Relaxed structures: PbO2

In PbO2, every Pb atom was replaced by Si, Ge or Sn. Each began in the structure of PbO2, and the atoms and the lattice relaxed within its symmetry.

PbO2 (Pa-3), relaxed in LDA (GPAW):
{"group": "Pa-3", "cell": {"a": 5.306}, "sites": [["O", "8c", 0.1637, 0.6637, 0.8363], ["Pb", "4a", 0, 0, 0]]}

PbO2 (Pa-3), relaxed in MS1 (VASP):
{"group": "Pa-3", "cell": {"a": 5.413}, "sites": [["O", "8c", 0.1624, 0.6624, 0.8376], ["Pb", "4a", 0, 0, 0]]}

PbO2 (Pa-3), relaxed in LAK (VASP):
{"group": "Pa-3", "cell": {"a": 5.438}, "sites": [["O", "8c", 0.1629, 0.6629, 0.8371], ["Pb", "4a", 0, 0, 0]]}

SiO2 (Pa-3), relaxed in MS1 (VASP):
{"group": "Pa-3", "cell": {"a": 4.456}, "sites": [["O", "8c", 0.1561, 0.6561, 0.8439], ["Si", "4a", 0, 0, 0]]}

SiO2 (Pa-3), relaxed in LAK (VASP):
{"group": "Pa-3", "cell": {"a": 4.457}, "sites": [["O", "8c", 0.1559, 0.6559, 0.8441], ["Si", "4a", 0, 0, 0]]}

GeO2 (Pa-3), relaxed in LDA (GPAW):
{"group": "Pa-3", "cell": {"a": 4.677}, "sites": [["Ge", "4a", 0, 0, 0], ["O", "8c", 0.1562, 0.6562, 0.8438]]}

GeO2 (Pa-3), relaxed in MS1 (VASP):
{"group": "Pa-3", "cell": {"a": 4.71}, "sites": [["Ge", "4a", 0, 0, 0], ["O", "8c", 0.1567, 0.6567, 0.8433]]}

GeO2 (Pa-3), relaxed in LAK (VASP):
{"group": "Pa-3", "cell": {"a": 4.723}, "sites": [["Ge", "4a", 0, 0, 0], ["O", "8c", 0.1567, 0.6566, 0.8434]]}

SnO2 (Pa-3), relaxed in MS1 (VASP):
{"group": "Pa-3", "cell": {"a": 5.123}, "sites": [["O", "8c", 0.1608, 0.6608, 0.8392], ["Sn", "4a", 0, 0, 0]]}

SnO2 (Pa-3), relaxed in LAK (VASP):
{"group": "Pa-3", "cell": {"a": 5.141}, "sites": [["O", "8c", 0.1605, 0.6605, 0.8395], ["Sn", "4a", 0, 0, 0]]}

SnO2 (Pa-3), held on the lattice of PbO2, relaxed in r2SCAN (VASP):
{"group": "Pa-3", "cell": {"a": 5.377}, "sites": [["O", "8c", 0.1643, 0.6643, 0.8357], ["Sn", "4a", 0, 0, 0]]}

SnO2 (Pa-3), held on the lattice of PbO2, relaxed in PBEsol (VASP):
{"group": "Pa-3", "cell": {"a": 5.379}, "sites": [["O", "8c", 0.1653, 0.6653, 0.8347], ["Sn", "4a", 0, 0, 0]]}

SnO2 (Pa-3), held on the lattice of PbO2, relaxed in LDA (GPAW):
{"group": "Pa-3", "cell": {"a": 5.306}, "sites": [["O", "8c", 0.1649, 0.6649, 0.8351], ["Sn", "4a", 0, 0, 0]]}

SnO2 (Pa-3), held on the lattice of PbO2, relaxed in MS1 (VASP):
{"group": "Pa-3", "cell": {"a": 5.413}, "sites": [["O", "8c", 0.1646, 0.6646, 0.8354], ["Sn", "4a", 0, 0, 0]]}

SnO2 (Pa-3), held on the lattice of PbO2, relaxed in LAK (VASP):
{"group": "Pa-3", "cell": {"a": 5.438}, "sites": [["O", "8c", 0.1644, 0.6644, 0.8356], ["Sn", "4a", 0, 0, 0]]}
